Relaxed structures: Fm-3m LiBr(100) on P31c Si3N4(10-10)

6 cells of LiBr(100) on 2 of Si3N4(10-10), with [011] along [1-210]; the film is strained by +0.6% and −2.7% in the plane and +0.9% along its normal. The learned potential PET-MAD placed the film on the substrate, for up to three pairs of terminations. DFT then relaxed up to 6 Å on each side of the interface, with the rest of the substrate held and the rest of the film rigid, and the same atoms of each slab alone.

The interface (42 Br, 42 Li, 96 N and 72 Si atoms), relaxed in r2SCAN+rVV10:
252
Lattice="0 7.7442 0 -11.2272 0 0 0 0 51.84" pbc="T T F"
Si -5.657 0.753 6.787
Si -0.044 0.753 6.787
N -9.63 1.053 6.929
N -4.016 1.053 6.929
N -9.039 3.832 7.064
N -3.425 3.832 7.064
N -6.952 1.631 7.259
N -1.338 1.631 7.259
N -11.148 6.882 7.279
N -5.534 6.882 7.279
Si -8.588 2.337 7.411
Si -2.974 2.337 7.411
N -8.276 6.314 7.636
N -2.663 6.314 7.636
Si -9.547 7.311 7.889
Si -3.933 7.311 7.889
Si -8.569 4.718 8.379
Si -2.955 4.718 8.379
Si -6.773 6.425 8.398
Si -1.159 6.425 8.398
Si -6.821 1.581 9.077
Si -1.208 1.581 9.077
N -6.881 4.861 9.074
N -1.267 4.861 9.074
N -8.334 2.305 9.228
N -2.721 2.305 9.228
N -11.06 2.429 9.566
N -5.447 2.429 9.566
N -9.642 7.73 9.559
N -6.766 7.704 9.572
N -4.028 7.73 9.559
N -1.152 7.704 9.572
N -9.76 4.974 9.692
N -4.146 4.974 9.692
Si -5.645 4.106 10.004
Si -0.031 4.106 10.004
Si -9.627 1.611 10.09
Si -4.014 1.611 10.09
Si -9.611 6.413 10.643
Si -3.997 6.413 10.643
Si -6.785 7.4 11.245
Si -1.172 7.4 11.245
N -8.209 6.502 11.641
N -2.595 6.502 11.641
N -5.929 3.872 11.736
N -0.316 3.872 11.736
N -11.004 6.506 11.664
N -5.39 6.506 11.664
N -9.697 1.687 11.811
N -4.083 1.687 11.811
N -6.89 1.158 12.117
N -1.277 1.158 12.117
Si -5.615 2.301 12.387
Si -0.001 2.301 12.387
Si -5.615 5.221 12.771
Si -0.001 5.221 12.771
Si -8.422 1.349 12.937
Si -2.808 1.349 12.937
Si -8.422 6.173 13.321
Si -2.808 6.173 13.321
N -9.697 5.03 13.591
N -4.083 5.03 13.591
N -6.89 5.559 13.896
N -1.277 5.559 13.896
N -8.736 0 13.972
N -3.123 0 13.972
N -8.203 2.628 14.094
N -2.589 2.628 14.094
N -11.009 2.664 14.073
N -5.396 2.664 14.073
Si -9.587 3.558 14.508
Si -3.973 3.558 14.508
Si -6.78 2.557 15.086
Si -1.166 2.557 15.086
Si -6.78 5.501 15.629
Si -1.166 5.501 15.629
Si -8.422 0.222 15.658
Si -2.808 0.222 15.658
N -6.89 1.028 15.902
N -1.277 1.028 15.902
N -9.584 3.872 16.207
N -6.777 3.872 16.207
N -3.97 3.872 16.207
N -1.163 3.872 16.207
N -11.009 6.324 16.228
N -8.203 6.324 16.186
N -5.396 6.324 16.228
N -2.589 6.324 16.186
N -9.697 1.028 16.512
N -4.083 1.028 16.512
Si -5.615 0.222 16.757
Si -0.001 0.222 16.757
Si -9.587 5.501 16.785
Si -3.973 5.501 16.785
Si -9.587 2.557 17.328
Si -3.973 2.557 17.328
Si -6.78 3.558 17.907
Si -1.166 3.558 17.907
N -11.009 2.628 18.32
N -5.396 2.628 18.32
N -8.203 2.664 18.341
N -2.589 2.664 18.341
N -5.929 0 18.443
N -0.316 0 18.443
N -9.697 5.559 18.518
N -4.083 5.559 18.518
N -6.89 5.03 18.823
N -1.277 5.03 18.823
Si -5.615 6.173 19.094
Si -0.001 6.173 19.094
Si -5.615 1.349 19.478
Si -0.001 1.349 19.478
Si -8.422 5.221 19.643
Si -2.808 5.221 19.643
Si -8.422 2.301 20.027
Si -2.808 2.301 20.027
N -9.697 1.158 20.298
N -4.083 1.158 20.298
N -6.862 1.73 20.611
N -1.256 1.724 20.608
N -8.726 3.884 20.701
N -3.109 3.883 20.713
N -11.014 6.505 20.773
N -8.196 6.509 20.757
N -5.399 6.514 20.777
N -2.59 6.508 20.763
Si -9.591 7.402 21.181
Si -3.98 7.411 21.201
Si -6.8 6.426 21.773
Si -1.19 6.42 21.768
Si -6.79 1.645 22.34
Si -1.19 1.638 22.335
Si -8.439 4.113 22.41
Si -2.836 4.109 22.432
N -6.941 4.975 22.721
N -1.335 4.975 22.73
N -6.835 0.007 22.85
N -8.227 2.451 22.845
N -1.212 7.74 22.841
N -2.626 2.443 22.878
N -9.574 7.703 22.857
N -3.969 7.71 22.884
N -5.503 2.33 23.25
N -11.104 2.35 23.18
N -9.672 4.888 23.339
Si -9.574 1.584 23.374
Si -3.971 1.582 23.443
N -4.058 4.886 23.382
Si -5.731 4.668 23.985
Si -0.108 4.66 23.964
Si -9.584 6.451 24.054
Si -3.983 6.461 24.098
Si -1.176 7.341 24.509
Si -6.794 7.358 24.52
N -11.128 6.291 24.802
N -5.54 6.293 24.807
Si -0.091 2.273 24.991
N -9.709 1.589 25.114
Si -5.775 2.27 25.067
N -4.121 1.609 25.221
N -8.336 6.82 25.193
N -2.734 6.903 25.202
N -1.208 1.074 25.413
N -6.203 3.815 25.366
N -0.474 3.81 25.375
N -6.893 1.047 25.498
Si -8.531 0.691 25.906
Si -2.819 0.768 25.885
Li -7.005 5.251 26.329
Li -0.321 5.278 26.563
Br -9.247 0.578 28.034
Br -2.521 0.901 28.165
Br -9.704 4.523 28.3
Br -2.352 4.864 28.451
Li -0.52 3.157 28.622
Br -5.883 1.254 28.694
Li -4.322 3.243 28.749
Br -6.101 5.05 28.717
Li -7.737 2.979 28.823
Li -4.387 6.842 28.838
Li -9.691 5.059 30.925
Br -0.39 2.859 31.172
Li -2.201 4.96 31.155
Li -6.03 1.076 31.274
Br -0.374 6.866 31.278
Br -7.935 2.993 31.384
Br -4.077 3.03 31.39
Li -6.076 4.99 31.396
Br -7.883 6.906 31.427
Br -4.082 6.904 31.378
Li -9.733 0.956 31.576
Li -2.225 1.021 31.582
Br -9.739 1.065 34.122
Br -5.997 1.065 34.122
Br -2.254 1.065 34.122
Li -7.868 3.001 34.122
Li -4.126 3.001 34.122
Li -0.383 3.001 34.122
Br -9.739 4.937 34.122
Br -5.997 4.937 34.122
Br -2.254 4.937 34.122
Li -7.868 6.873 34.122
Li -4.126 6.873 34.122
Li -0.383 6.873 34.122
Li -9.739 1.065 36.867
Li -5.997 1.065 36.867
Li -2.254 1.065 36.867
Br -7.868 3.001 36.867
Br -4.126 3.001 36.867
Br -0.383 3.001 36.867
Li -9.739 4.937 36.867
Li -5.997 4.937 36.867
Li -2.254 4.937 36.867
Br -7.868 6.873 36.867
Br -4.126 6.873 36.867
Br -0.383 6.873 36.867
Br -9.739 1.065 39.613
Br -5.997 1.065 39.613
Br -2.254 1.065 39.613
Li -7.868 3.001 39.613
Li -4.126 3.001 39.613
Li -0.383 3.001 39.613
Br -9.739 4.937 39.613
Br -5.997 4.937 39.613
Br -2.254 4.937 39.613
Li -7.868 6.873 39.613
Li -4.126 6.873 39.613
Li -0.383 6.873 39.613
Br -7.865 2.997 42.312
Br -4.122 2.997 42.312
Br -0.38 2.997 42.312
Br -7.865 6.87 42.312
Br -4.122 6.87 42.312
Br -0.38 6.87 42.312
Li -9.728 1.071 42.398
Li -5.985 1.071 42.398
Li -2.243 1.071 42.398
Li -9.728 4.943 42.398
Li -5.985 4.943 42.398
Li -2.243 4.943 42.398
Li -7.866 3.002 44.882
Li -4.124 3.002 44.882
Li -0.382 3.002 44.882
Li -7.866 6.874 44.882
Li -4.124 6.874 44.882
Li -0.382 6.874 44.882
Br -9.738 1.061 45.125
Br -5.995 1.061 45.125
Br -2.253 1.061 45.125
Br -9.738 4.933 45.125
Br -5.995 4.933 45.125
Br -2.253 4.933 45.125

The strained slab of Fm-3m LiBr(100) alone (42 Br and 42 Li atoms), relaxed in r2SCAN+rVV10:
84
Lattice="0 7.7442 0 -11.2272 0 0 0 0 30.24" pbc="T T F"
Br -9.719 1.072 6.865
Br -5.975 1.071 6.857
Br -2.232 1.071 6.862
Br -9.714 4.942 6.86
Br -5.971 4.943 6.859
Br -2.229 4.941 6.861
Li -7.844 3.008 7.112
Li -4.104 3.011 7.108
Li -0.349 3.009 7.109
Li -7.846 6.881 7.113
Li -4.107 6.884 7.11
Li -0.36 6.878 7.111
Li -9.725 1.078 9.58
Li -5.969 1.081 9.576
Li -2.239 1.079 9.569
Li -9.719 4.949 9.576
Li -2.233 4.949 9.572
Li -5.981 4.951 9.573
Br -7.843 3.012 9.678
Br -4.101 3.007 9.678
Br -0.359 3.008 9.679
Br -7.846 6.883 9.677
Br -4.104 6.882 9.677
Br -0.362 6.881 9.678
Br -9.718 1.076 12.38
Br -5.976 1.076 12.38
Br -2.233 1.076 12.38
Li -7.847 3.012 12.38
Li -4.104 3.012 12.38
Li -0.362 3.012 12.38
Br -9.718 4.948 12.38
Br -5.976 4.948 12.38
Br -2.233 4.948 12.38
Li -7.847 6.884 12.38
Li -4.104 6.884 12.38
Li -0.362 6.884 12.38
Li -9.718 1.076 15.125
Li -5.976 1.076 15.125
Li -2.233 1.076 15.125
Br -7.847 3.012 15.125
Br -4.104 3.012 15.125
Br -0.362 3.012 15.125
Li -9.718 4.948 15.125
Li -5.976 4.948 15.125
Li -2.233 4.948 15.125
Br -7.847 6.884 15.125
Br -4.104 6.884 15.125
Br -0.362 6.884 15.125
Br -9.718 1.076 17.871
Br -5.976 1.076 17.871
Br -2.233 1.076 17.871
Li -7.847 3.012 17.871
Li -4.104 3.012 17.871
Li -0.362 3.012 17.871
Br -9.718 4.948 17.871
Br -5.976 4.948 17.871
Br -2.233 4.948 17.871
Li -7.847 6.884 17.871
Li -4.104 6.884 17.871
Li -0.362 6.884 17.871
Br -7.844 3.008 20.57
Br -4.101 3.008 20.57
Br -0.359 3.008 20.57
Br -7.844 6.881 20.57
Br -4.101 6.881 20.57
Br -0.359 6.881 20.57
Li -9.707 1.082 20.656
Li -5.964 1.082 20.656
Li -2.222 1.082 20.656
Li -9.707 4.954 20.656
Li -5.964 4.954 20.656
Li -2.222 4.954 20.656
Li -7.845 3.013 23.14
Li -4.103 3.013 23.14
Li -0.36 3.013 23.14
Li -7.845 6.885 23.14
Li -4.103 6.885 23.14
Li -0.36 6.885 23.14
Br -9.717 1.072 23.383
Br -5.974 1.072 23.383
Br -2.232 1.072 23.383
Br -9.717 4.944 23.383
Br -5.974 4.944 23.383
Br -2.232 4.944 23.383

The interface (42 Br, 42 Li, 96 N and 72 Si atoms), relaxed in r2SCAN+rVV10:
252
Lattice="0 7.7442 0 -11.2272 0 0 0 0 53.76" pbc="T T F"
N -10.384 6.242 7.188
N -4.771 6.242 7.188
N -9.709 1.291 7.371
N -4.096 1.291 7.371
N -8.443 3.973 7.769
N -2.829 3.973 7.769
Si -10.549 0.008 7.879
Si -4.936 0.008 7.879
Si -9.388 5.329 8.071
Si -3.775 5.329 8.071
Si -9.474 2.566 8.38
Si -3.86 2.566 8.38
Si -7.068 3.574 9.038
Si -1.454 3.574 9.038
N -11.09 2.799 9.275
N -5.476 2.799 9.275
N -5.782 0 9.421
N -0.168 0 9.421
N -8.212 2.407 9.578
N -2.599 2.407 9.578
N -9.683 5.553 9.744
N -4.07 5.553 9.744
N -6.954 5.07 9.943
N -1.34 5.07 9.943
Si -5.631 6.179 10.198
Si -0.017 6.179 10.198
Si -5.647 1.431 10.466
Si -0.034 1.431 10.466
Si -8.431 5.232 10.861
Si -2.817 5.232 10.861
Si -8.442 2.238 11.228
Si -2.828 2.238 11.228
N -9.784 1.181 11.44
N -4.171 1.181 11.44
N -6.88 1.651 11.727
N -1.266 1.651 11.727
N -8.733 3.848 11.832
N -3.12 3.848 11.832
N -11.046 6.541 11.886
N -5.433 6.541 11.886
N -8.233 6.516 11.98
N -2.62 6.516 11.98
Si -9.64 7.454 12.342
Si -4.027 7.454 12.342
Si -6.78 6.429 12.928
Si -1.166 6.429 12.928
Si -6.78 1.629 13.471
Si -1.166 1.629 13.471
Si -8.422 4.094 13.499
Si -2.808 4.094 13.499
N -6.89 4.9 13.744
N -1.277 4.9 13.744
N -9.584 0 14.049
N -6.777 0 14.049
N -3.97 0 14.049
N -1.163 0 14.049
N -8.203 2.452 14.028
N -2.589 2.452 14.028
N -11.009 2.452 14.07
N -5.396 2.452 14.07
N -9.697 4.9 14.354
N -4.083 4.9 14.354
Si -9.587 1.629 14.627
Si -3.973 1.629 14.627
Si -5.615 4.094 14.599
Si -0.001 4.094 14.599
Si -9.587 6.429 15.17
Si -3.973 6.429 15.17
Si -6.78 7.431 15.749
Si -1.166 7.431 15.749
N -11.009 6.5 16.162
N -8.203 6.536 16.183
N -5.396 6.5 16.162
N -2.589 6.536 16.183
N -5.929 3.872 16.285
N -0.316 3.872 16.285
N -9.697 1.687 16.36
N -4.083 1.687 16.36
N -6.89 1.158 16.665
N -1.277 1.158 16.665
Si -5.615 2.301 16.936
Si -0.001 2.301 16.936
Si -5.615 5.221 17.32
Si -0.001 5.221 17.32
Si -8.422 1.349 17.485
Si -2.808 1.349 17.485
Si -8.422 6.173 17.869
Si -2.808 6.173 17.869
N -9.697 5.03 18.14
N -4.083 5.03 18.14
N -6.89 5.559 18.445
N -1.277 5.559 18.445
N -8.736 0 18.52
N -3.123 0 18.52
N -8.203 2.628 18.643
N -2.589 2.628 18.643
N -11.009 2.664 18.622
N -5.396 2.664 18.622
Si -9.587 3.558 19.056
Si -3.973 3.558 19.056
Si -6.78 2.557 19.634
Si -1.166 2.557 19.634
Si -8.422 0.222 20.206
Si -2.808 0.222 20.206
Si -6.78 5.501 20.177
Si -1.166 5.501 20.177
N -6.89 1.028 20.451
N -1.277 1.028 20.451
N -8.203 6.324 20.735
N -2.589 6.324 20.735
N -9.584 3.872 20.756
N -6.777 3.872 20.756
N -3.97 3.872 20.756
N -1.163 3.872 20.756
N -11.009 6.324 20.777
N -5.396 6.324 20.777
N -9.697 1.028 21.061
N -4.083 1.028 21.061
Si -5.615 0.222 21.305
Si -0.001 0.222 21.305
Si -9.587 5.501 21.334
Si -3.973 5.501 21.334
Si -9.622 2.567 21.871
Si -4.005 2.567 21.874
Si -6.86 3.58 22.462
Si -1.248 3.582 22.46
N -11.069 2.642 22.826
N -5.453 2.643 22.824
N -8.275 2.681 22.924
N -2.662 2.687 22.935
N -5.908 7.719 22.984
N -0.307 7.72 22.973
N -9.701 5.514 23.073
N -4.088 5.5 23.083
N -1.382 5.06 23.343
N -6.994 5.052 23.363
Si -5.646 6.099 23.582
Si -0.037 6.102 23.561
Si -0.037 1.358 23.943
Si -5.641 1.367 23.951
Si -8.473 5.289 24.33
Si -2.847 5.281 24.339
Si -8.464 2.339 24.616
Si -2.833 2.344 24.632
N -9.793 1.224 24.894
N -4.17 1.237 24.904
N -6.905 1.701 25.057
N -1.295 1.664 25.065
N -11.048 6.262 25.217
N -5.427 6.253 25.242
N -8.614 3.888 25.402
N -2.89 3.888 25.441
N -8.308 6.678 25.485
N -2.7 6.684 25.471
Si -9.893 7.433 25.753
Si -4.287 7.449 25.765
Si -6.712 6.455 26.407
Si -1.114 6.497 26.364
Si -6.557 1.508 26.709
Si -0.812 1.553 26.688
N -5.654 0.116 27.006
N -0.02 0.101 27.002
Si -8.034 3.966 27.082
Si -2.268 4.01 27.138
N -7.092 5.277 27.493
N -1.441 5.394 27.543
N -7.531 2.419 27.624
N -1.514 2.579 27.709
Br -4.191 3.939 28.398
Br -9.856 4.212 28.547
Li -0.755 6.429 29.1
Li -7.788 5.738 29.3
Li -8.184 2.025 29.501
Li -1.109 1.899 29.633
Br -2.956 0.075 29.849
Br -10.257 0.38 30.05
Li -4.855 5.954 30.233
Br -6.643 0.044 30.259
Li -4.905 1.9 30.287
Br -6.654 3.888 30.555
Br -1.041 2.227 32.548
Li -10.316 0.131 32.637
Li -2.802 0.11 32.709
Br -0.984 5.937 32.72
Li -6.74 0.121 32.893
Br -4.661 2.014 32.885
Br -4.659 5.902 32.859
Br -8.554 2.06 33.003
Li -6.739 3.994 33.02
Br -8.537 5.928 32.961
Li -10.337 4.03 33.051
Li -2.822 4.041 33.093
Br -10.359 0.125 35.638
Br -6.617 0.125 35.638
Br -2.874 0.125 35.638
Li -8.488 2.061 35.638
Li -4.745 2.061 35.638
Li -1.003 2.061 35.638
Br -10.359 3.997 35.638
Br -6.617 3.997 35.638
Br -2.874 3.997 35.638
Li -8.488 5.934 35.638
Li -4.745 5.934 35.638
Li -1.003 5.934 35.638
Li -10.359 0.125 38.383
Li -6.617 0.125 38.383
Li -2.874 0.125 38.383
Br -8.488 2.061 38.383
Br -4.745 2.061 38.383
Br -1.003 2.061 38.383
Li -10.359 3.997 38.383
Li -6.617 3.997 38.383
Li -2.874 3.997 38.383
Br -8.488 5.934 38.383
Br -4.745 5.934 38.383
Br -1.003 5.934 38.383
Br -10.359 0.125 41.129
Br -6.617 0.125 41.129
Br -2.874 0.125 41.129
Li -8.488 2.061 41.129
Li -4.745 2.061 41.129
Li -1.003 2.061 41.129
Br -10.359 3.997 41.129
Br -6.617 3.997 41.129
Br -2.874 3.997 41.129
Li -8.488 5.934 41.129
Li -4.745 5.934 41.129
Li -1.003 5.934 41.129
Br -8.485 2.058 43.828
Br -4.742 2.058 43.828
Br -1 2.058 43.828
Br -8.485 5.93 43.828
Br -4.742 5.93 43.828
Br -1 5.93 43.828
Li -10.347 0.131 43.914
Li -6.605 0.131 43.914
Li -2.863 0.131 43.914
Li -10.347 4.003 43.914
Li -6.605 4.003 43.914
Li -2.863 4.003 43.914
Li -8.486 2.062 46.398
Li -4.744 2.062 46.398
Li -1.001 2.062 46.398
Li -8.486 5.934 46.398
Li -4.744 5.934 46.398
Li -1.001 5.934 46.398
Br -10.358 0.121 46.641
Br -6.615 0.121 46.641
Br -2.873 0.121 46.641
Br -10.358 3.993 46.641
Br -6.615 3.993 46.641
Br -2.873 3.993 46.641
